Relaxed structures: amorphous As41Se46S13

A learned potential made each cell by melting and quenching, and DFT then relaxed it at 0 K.

A cell of the glass, with its volume free (As40S13Se45), relaxed in r2SCAN+rVV10:
98
Lattice="14.1202 0 0 0 14.1202 0 0 0 14.1202" pbc="T T T"
As 9.198 1.991 0.052
Se 0.818 1.55 0.407
Se 4.967 11.217 0.474
S 10.184 0.046 0.644
As 13.758 3.704 0.715
As 7.063 10.073 0.767
Se 4.082 7.398 0.948
Se 11.833 6.623 1.056
S 1.377 5.107 1.223
As 6.406 7.678 1.499
Se 4.413 1.081 1.57
As 13.863 7.831 1.623
Se 12.914 10.079 1.567
Se 1.533 12.585 1.609
As 0.148 0.296 2.336
Se 4.928 4.612 2.622
As 9.249 0.623 2.667
As 6.026 2.426 2.702
Se 7.481 11.408 2.768
Se 9.464 4.319 2.998
As 0.29 11.179 3.147
Se 10.856 2.363 3.205
As 1.825 4.214 3.252
As 11.171 6.039 3.339
As 3.891 10.042 3.315
As 9.852 11.081 3.308
S 1.701 9.436 3.466
Se 9.417 7.667 3.731
Se 13.587 4.029 3.91
Se 1.569 1.001 4.171
Se 10.391 13.297 4.2
Se 2.378 6.305 4.35
Se 3.853 12.21 4.352
Se 5.413 1.577 4.846
As 4.491 5.225 4.943
Se 12.805 8.48 4.911
S 5.77 7.105 4.963
As 13.801 2.021 5.296
As 4.38 8.803 5.528
As 7.633 2.088 5.664
Se 9.797 10.601 5.669
As 10.56 8.327 5.77
As 5.802 12.098 5.788
S 6.324 9.906 5.872
Se 7.1 4.305 6.45
As 9.409 5.122 6.542
As 0.053 7.51 6.79
Se 10.577 3.056 6.863
Se 0.759 3.432 6.866
S 1.307 9.303 7.189
Se 1.126 13.874 7.488
Se 7.154 1.056 7.78
Se 4.465 12.276 7.798
As 8.673 13.337 7.935
Se 3.347 6.022 8.033
As 8.058 7.597 8.321
S 12.804 11.431 8.293
As 1.261 1.845 8.644
Se 3.619 2.32 8.62
S 9.473 5.852 8.702
Se 12.693 7.975 8.68
S 10.545 0.215 8.793
As 9.957 2.401 9.125
As 0.072 9.806 9.137
As 6.099 11.129 9.097
As 13.659 13.312 9.249
As 4.314 7.827 9.272
Se 9.303 9.311 9.533
As 2.843 4.312 9.72
Se 12.079 3.291 9.852
Se 6.468 6.842 9.972
Se 7.551 12.861 10.034
Se 6.065 2.883 10.481
S 1.036 12.429 10.721
Se 4.488 11.042 10.92
As 10.865 11.527 10.949
Se 2.968 7.348 11.221
As 4.669 4.6 11.389
As 8.035 3.688 11.626
Se 12.534 9.891 11.648
As 8.107 9.339 11.661
S 11.998 13.206 11.994
S 8.471 1.479 12.124
As 12.416 2.499 12.126
Se 3.851 14.002 12.448
As 13.793 11.852 12.463
As 5.63 12.422 12.534
S 13.915 4.157 12.578
Se 9.087 7.426 12.767
Se 9.341 11.096 12.775
Se 3.303 3.285 12.921
As 4.05 8.734 13.003
As 6.819 6.81 13.295
As 5.055 1.723 13.44
Se 0.482 7.825 13.389
Se 10.801 3.654 13.509
Se 1.87 9.73 13.546
Se 7.113 4.454 13.835

A cell of the glass, with its volume free (As42S13Se47), relaxed in r2SCAN+rVV10:
102
Lattice="14.1258 0 0 0 14.1258 0 0 0 14.1258" pbc="T T T"
As 4.679 0.023 0.045
S 0.81 9.99 0.229
Se 2.63 5.225 0.311
As 8.071 6.93 0.468
Se 4.223 2.353 0.579
S 3.878 8.226 0.736
Se 10.064 2.621 0.782
As 9.181 10.085 0.773
Se 7.542 11.828 0.915
Se 13.04 4.941 1.274
As 2.806 10.218 1.305
As 10.653 4.865 1.534
As 0.274 8.386 1.843
S 12.323 9.23 2.122
As 8.736 13.563 2.2
Se 8.573 8.357 2.394
S 2.225 0.026 2.458
Se 10.739 12.282 2.695
As 0.112 13.415 2.962
S 6.853 2.593 3.164
Se 4.793 5.263 3.305
Se 1.753 9.576 3.382
As 5.493 12.758 3.429
As 11.493 7.622 3.479
Se 13.113 1.399 3.61
Se 1.486 3.88 3.624
Se 5.351 10.364 3.586
As 13.347 4.636 3.668
As 4.67 2.897 3.793
As 2.559 6.058 3.756
Se 9.989 2.175 4.301
Se 13.679 6.954 4.446
Se 7.675 13.223 4.396
As 2.407 0.483 4.699
Se 8.28 5.447 4.662
As 7.881 3.064 5.1
S 9.202 10.078 5.134
As 10.342 12.03 5.083
Se 0.886 12.777 5.165
Se 4.502 13.634 5.448
Se 12.447 10.837 5.504
As 11.076 8.869 5.688
As 4.607 9.943 5.887
As 12.884 0.961 5.988
Se 4.673 2.918 6.227
Se 2.621 6.298 6.174
S 6.02 8.243 6.383
As 10.859 2.351 6.533
As 4.777 5.308 6.626
As 9.494 6.009 6.642
Se 11.53 4.693 6.757
As 0.226 2.686 7.088
S 5.962 11.374 7.051
Se 1.173 9.779 7.21
As 7.268 9.63 7.728
Se 2.029 1.21 7.835
Se 7.828 5.026 8.097
S 9.638 14.064 8.35
As 8.284 1.772 8.469
Se 13.266 7.226 8.488
S 13.575 12.943 8.564
As 2.95 9.995 8.774
Se 4.357 4.733 8.948
As 7.975 12.67 8.978
Se 6.408 0.372 9.115
Se 10.898 11.006 9.103
Se 13.168 2.347 9.172
As 13.794 9.495 9.163
Se 3.04 12.42 9.469
As 0.606 0.476 9.636
As 3.193 6.783 9.722
As 1.398 5.007 9.907
Se 9.619 7.936 9.859
Se 6.257 9.041 9.914
As 9.113 4.784 10.141
As 11.954 12.959 10.135
As 11.73 6.748 10.324
S 9.132 2.547 10.447
Se 1.601 9.234 10.646
As 5.891 11.322 10.557
S 2.438 3.416 11.153
As 10.404 9.823 11.179
Se 8.052 12.084 11.378
Se 7.249 5.53 11.548
Se 5.852 3.692 11.695
S 4.199 7.035 11.733
Se 12.498 8.611 11.687
As 2.656 12.127 11.815
Se 0.033 5.548 11.877
Se 13.218 11.827 11.889
Se 3.23 0.324 12.276
Se 4.72 10.991 12.586
As 1.233 3.81 13.041
Se 10.35 14.009 13.004
As 11.54 1.999 13.133
Se 7.854 8.901 13.212
As 2.528 7.328 13.265
Se 6.913 0.681 13.468
Se 10.297 6.327 13.803
As 6.447 3 13.925
As 12.314 12.868 13.885
Se 13.502 0.858 14.085

A cell of the glass, with its volume free (As40S13Se45), relaxed in r2SCAN+rVV10:
98
Lattice="14.084 0 0 0 14.084 0 0 0 14.084" pbc="T T T"
Se 8.872 13.696 0.168
Se 0.73 10.041 0.252
Se 12.047 4.052 0.514
As 0.379 3.66 0.58
Se 10.924 9.798 0.627
As 3.002 7.502 1.008
Se 4.17 5.362 1.116
S 6.897 7.882 1.269
As 6.523 5.66 1.551
Se 9.13 3.499 1.823
As 11.127 11.782 2.017
Se 1.02 6.59 2.06
Se 11.466 0.817 2.384
S 6.252 2.439 2.359
As 13.913 0.562 2.597
S 3.863 10.491 2.574
As 11.357 3.224 2.669
As 4.036 2.598 2.895
Se 0.554 2.873 2.857
As 7.804 10.713 2.86
S 13.235 11.486 2.891
As 4.401 8.356 2.958
Se 6.649 12.859 2.95
S 11.572 8.058 3.468
S 3.621 0.466 3.55
As 7.732 3.347 3.835
As 12.255 5.913 3.897
Se 6.784 5.592 3.954
Se 9.915 10.991 3.979
As 0.941 7.943 4.074
As 5.016 11.643 4.244
S 13.889 0.35 4.838
Se 3.17 7.56 4.869
Se 6.669 9.968 4.879
As 9.934 7.938 5.012
As 13.289 12.231 5.046
As 4.138 3.71 5.227
Se 1.539 11.703 5.224
Se 10.394 5.515 5.357
Se 14.057 6.259 5.502
As 3.665 0.533 5.832
Se 2.229 2.48 6.084
Se 5.575 2.013 6.173
Se 12.086 2.733 6.531
Se 11.262 8.923 6.758
As 1.419 9.867 6.757
As 9.071 1.371 7.057
As 9.066 11.818 7.093
Se 11.404 0.679 7.499
Se 3.7 10.246 7.457
As 5.146 7.475 7.926
Se 7.717 13.65 7.935
S 3.059 6.682 8.248
Se 12.587 5.967 8.425
Se 9.701 8.362 8.421
As 0.759 0.226 8.677
As 11.894 3.654 8.746
As 9.638 4.639 8.67
Se 0.427 11.018 8.655
Se 10.891 11.831 8.682
Se 6.077 5.325 8.756
S 2.96 13.6 8.922
Se 8.436 2.559 9.053
As 3.779 4.615 9.144
As 8.952 10.573 9.202
As 2.731 11.402 9.455
Se 1.095 2.4 9.721
S 5.479 8.736 9.82
Se 5.167 2.068 10.387
As 1.196 6.004 10.49
As 7.331 7.654 10.5
As 11.87 6.477 10.658
Se 13.842 13.516 10.731
S 10.035 5.173 10.885
Se 1.158 8.361 11.136
Se 5.302 12.52 11.079
Se 10.27 0.225 11.174
As 13.624 1.768 11.47
Se 3.184 5.11 11.493
S 12.436 10.047 11.482
As 3.877 0.372 11.679
Se 13.556 5.077 11.886
As 8.064 0.464 12.099
Se 8.083 9.297 12.205
Se 6.616 6.199 12.275
Se 8.131 2.864 12.521
As 5.752 3.075 12.523
As 2.215 10.842 12.643
As 10.963 11.221 12.719
As 13.543 8.592 12.855
S 4.152 9.667 12.917
As 5.221 11.611 13.372
As 10.957 0.618 13.498
Se 0.838 1.538 13.527
As 8.295 7.34 13.612
Se 12.541 12.852 13.637
Se 5.022 1.087 13.709
Se 3.107 12.646 14.034

A cell of the glass, with its volume free (As42S13Se47), relaxed in r2SCAN+rVV10:
102
Lattice="14.2726 0 0 0 14.2726 0 0 0 14.2726" pbc="T T T"
Se 12.952 5.428 -0.001
S 3.98 12.538 0.024
Se 1.482 8.145 0.051
S 1.058 13.941 0.501
As 7.287 2.997 0.581
As 1.878 11.837 0.618
S 8.904 8.654 0.807
Se 5.756 1.137 1.028
Se 2.127 5.201 1.068
As 2.108 2.792 1.16
Se 5.569 4.578 1.2
Se 12.606 11.15 1.59
Se 9.582 5.284 1.907
As 7.371 9.941 1.92
As 7.161 13.716 1.932
Se 5.388 8.512 2.022
As 10.451 12.315 1.978
Se 11.003 0.388 2.13
Se 14.214 2.346 2.26
As 10.207 7.689 2.385
As 0.051 14.205 2.545
Se 5.355 12.392 2.865
S 3.415 2.994 3.039
Se 13.801 8.34 3.177
As 7.342 6.175 3.846
As 13.474 10.66 3.794
Se 2.103 13.955 3.855
Se 9.043 4.436 4.036
S 0.362 5.213 4.04
Se 3.317 6.826 4.14
Se 7.713 0.378 4.227
Se 2.749 10.226 4.197
Se 8.822 8.027 4.321
S 10.397 12.371 4.256
As 4.701 8.778 4.351
As 11.107 10.247 4.51
As 2.223 1.943 4.624
As 6.147 2.353 4.669
As 12.575 4.5 4.712
As 5.958 12.998 5.128
As 0.211 7.162 5.206
As 4.714 5.171 5.273
Se 7.219 11.026 5.678
Se 13.197 0.938 5.815
Se 4.273 1.378 5.881
S 6.443 6.433 5.942
As 10.808 1.244 6.139
Se 12.331 6.432 6.15
As 3.455 11.592 6.073
Se 7.474 2.78 6.647
As 13.422 3.232 6.652
Se 11.125 10.212 6.879
Se 1.331 12.318 6.915
As 12.241 12.351 7.1
Se 3.593 4.635 7.322
Se 11.195 3.139 7.629
Se 4.147 9.915 7.627
Se 10.323 13.692 7.678
Se 0.354 8.907 7.836
As 6.411 10.858 7.943
S 5.86 14.025 8.008
Se 7.549 8.784 8.251
As 6.088 1.968 8.503
As 4.086 6.555 8.728
As 0.936 10.999 8.912
Se 1.432 1.079 9.262
Se 13.11 12.085 9.344
As 13.428 7.605 9.513
Se 11.217 8.696 9.729
As 7.299 13.425 9.713
As 2.025 3.648 9.768
Se 8.001 1.471 9.911
Se 6.078 5.666 9.921
S 14.151 4.304 10.093
As 9.604 6.962 10.221
As 12.992 2.367 10.335
Se 2.445 6.22 10.379
As 8.101 8.911 10.595
S 11.207 14.178 11.037
As 5.952 7.757 11.121
Se 4.997 11.281 11.257
Se 11.111 3.506 11.425
Se 13.701 8.911 11.505
Se 5.675 13.535 11.518
As 1.809 0.771 11.553
Se 2.852 2.946 11.934
As 9.383 13.191 11.948
As 12.079 5.635 12.025
As 1.747 9.175 12.149
Se 13.936 1.673 12.486
Se 6.901 3.509 12.53
Se 9.953 6.588 12.595
Se 0.887 11.382 12.763
As 12.354 13.694 12.944
As 5.209 5.137 13.134
S 6.405 7.096 13.224
Se 10.686 11.683 13.181
As 0.895 5.946 13.431
S 8.936 0.57 13.493
As 4.861 10.574 13.587
As 10.98 1.23 14.146
S 7.008 11.012 14.149

A cell of the glass, with its volume free (As40S13Se45), relaxed in r2SCAN+rVV10:
98
Lattice="14.1356 0 0 0 14.1356 0 0 0 14.1356" pbc="T T T"
Se 11.49 5.517 0.059
Se 4.241 11.424 0.123
Se 8.051 12.515 0.141
As 8.966 0.624 0.179
As 6.287 5.213 0.163
Se 1.465 13.633 0.335
As 9.588 4.102 0.455
As 13.958 1.009 1.3
Se 7.323 1.765 1.509
As 3.848 7.031 1.459
Se 8.164 5.633 1.657
Se 11.965 8.676 1.74
Se 8.19 9.427 1.653
As 4.589 13.176 1.746
Se 4.578 4.768 1.837
Se 12.303 13.479 1.844
As 11.639 6.372 2.34
Se 10.699 3.108 2.374
As 8.165 11.727 2.404
As 2.193 12.626 2.44
Se 13.963 5.737 2.624
As 2.671 1.971 2.812
As 3.291 9.657 3.072
S 4.736 7.901 3.349
As 8.651 2.418 3.44
Se 5.939 12.011 3.406
As 11.003 9.747 3.673
Se 4.829 1.73 3.841
Se 1.17 8.711 3.83
Se 8.786 8.692 3.803
As 11.838 0.531 3.891
Se 1.58 0.195 4.04
Se 9.45 0.236 4.199
Se 2.101 3.841 4.235
As 13.837 3.978 4.265
S 3.436 10.89 4.984
As 1.169 10.699 5.181
As 5.996 4.635 5.358
S 10.519 5.282 5.378
Se 12.206 8.583 5.426
Se 12.538 12.896 5.383
As 4.233 1.959 6.221
As 10.345 7.351 6.349
Se 9.481 11.204 6.313
Se 13.974 5.125 6.39
Se 3.964 5.53 6.36
Se 7.318 6.21 6.626
S 6.269 2.779 6.728
S 6.289 10.355 6.709
As 7.409 12.311 6.869
As 10.778 13.091 7.012
As 11.747 4.513 7.145
Se 4.635 13.981 7.246
Se 1.036 9.932 7.51
Se 2.303 13.533 7.666
As 5.321 6.918 7.796
As 2.947 11.218 8.122
Se 11.375 6.557 8.392
Se 9.139 1.494 8.54
S 12.774 1.156 8.696
Se 11.82 11.711 8.675
As 6.365 10.205 8.981
Se 2.379 6.499 9.084
S 7.872 8.447 9.058
S 7.533 12.148 9.148
As 13.665 13.243 9.092
Se 3.365 2.93 9.527
Se 5.827 5.339 9.578
As 8.823 3.604 9.696
As 10.994 1.237 10.112
S 10.962 3.486 10.483
As 2.187 11.223 10.495
As 3.642 5.059 10.595
As 1.647 8.138 10.684
Se 0.128 4.012 10.93
As 1.638 2.106 10.976
Se 3.387 13.218 11.005
As 7.086 7.8 11.117
As 9.821 10.003 11.131
Se 3.651 9.412 11.158
Se 13.647 13.235 11.519
S 12.404 7.75 11.598
As 12.936 10.925 11.563
Se 7.52 3.109 11.713
Se 8.93 6.378 11.767
As 7.736 0.771 12.077
Se 7.663 9.945 12.21
As 5.259 12.499 12.304
S 1.485 6.931 12.587
As 10.4 8.146 12.663
S 10.972 11.249 12.677
Se 5.461 0.69 12.86
Se 2.501 2.868 13.123
As 0.302 3.892 13.334
Se 13.006 1.89 13.417
As 13.757 7.918 13.422
Se 0.245 10.287 13.38
S 5.473 7.305 14.004

A cell of the glass, with its volume free (As42S13Se47), relaxed in r2SCAN+rVV10:
102
Lattice="14.2149 0 0 0 14.2149 0 0 0 14.2149" pbc="T T T"
As 6.845 7.728 0.194
As 10.185 5.814 0.35
As 13.656 6.268 0.409
As 10.972 12.757 0.473
As 11.982 9.353 0.798
Se 9.624 9.612 0.929
As 3.199 5.969 1.211
As 4.749 10.847 1.157
S 3.557 1.999 1.414
Se 6.758 12.177 1.417
Se 1.008 4.883 1.524
S 8.327 5.791 1.459
As 11.178 0.735 1.717
Se 11.38 4.132 1.784
Se 12.577 11.435 1.79
Se 8.817 1.244 1.94
Se 0.396 0.856 2.313
As 5.406 2.989 2.293
Se 12.87 7.719 2.271
S 5.021 9.171 2.688
Se 4.471 5.137 3.029
Se 1.488 9.88 3.101
As 2.489 1.52 3.392
As 9.641 4.217 3.464
As 7.752 9.309 3.73
Se 3.346 13.487 3.717
Se 14.035 13.341 3.788
As 1.067 7.689 4.096
Se 9.944 12.983 4.19
As 8.852 0.93 4.33
As 3.58 9.965 4.306
Se 10.601 6.202 4.489
Se 5.28 2.297 4.672
As 5.463 14.12 4.703
Se 10.728 2.391 4.866
Se 7.001 7.295 4.875
Se 9.94 9.676 4.914
S 6.836 11.001 4.955
Se 3.293 7.756 5.21
Se 13.955 4.928 5.328
Se 13.778 8.606 5.729
As 12.818 14.163 5.75
As 8.84 11.582 5.875
As 8.961 6.786 6.176
Se 0.418 1.329 6.423
Se 7.979 4.612 6.548
Se 4.053 4.906 6.505
As 12.832 6.579 6.696
Se 13.708 12.172 6.91
Se 2.876 12.702 7.014
As 4.926 13.929 7.235
As 0.811 4.319 7.453
As 5.409 3.261 7.597
As 11.62 11.216 7.565
S 8.217 0.887 7.666
Se 3.622 1.659 7.852
As 10.295 1.898 8.01
As 5.148 6.484 8.028
As 2.953 9.46 8.043
S 5.124 10.172 8.012
Se 13.504 2.487 8.173
S 0.055 6.172 8.482
As 8.883 3.843 8.705
Se 12.481 9.239 8.65
As 8.724 9.379 8.72
Se 10.37 5.73 9.086
Se 3.398 7.502 9.398
S 11.201 12.53 9.418
As 2.993 12.723 9.476
Se 5.492 4.671 9.588
As 8.155 0.192 9.856
Se 7.359 7.754 9.892
Se 7.636 11.17 9.919
Se 2.007 10.617 9.996
As 5.717 9.618 10.115
As 10.683 8.981 10.187
Se 1.081 14.027 10.163
Se 10.108 1.478 10.446
Se 2.017 3.725 10.354
S 6.452 1.575 10.551
S 12.548 3.541 10.88
As 10.809 11.281 11.21
As 2.407 1.481 11.273
As 11.317 5.416 11.281
As 0.256 4.096 11.97
Se 13.144 10.943 11.994
Se 5.244 12.639 12.112
S 4.071 6.371 12.327
As 6.329 6.111 12.485
As 6.133 0.668 12.583
Se 9.52 4.506 12.582
As 12.792 8.685 12.64
Se 0.665 1.911 12.902
S 8.209 14.01 12.934
Se 8.798 8.512 13.209
As 7.248 11.886 13.249
Se 12.467 13.851 13.154
Se 0.737 7.972 13.426
Se 5.262 9.508 13.448
As 3.679 4.446 13.501
Se 6.061 4.066 13.761
S 11.632 1.631 13.899
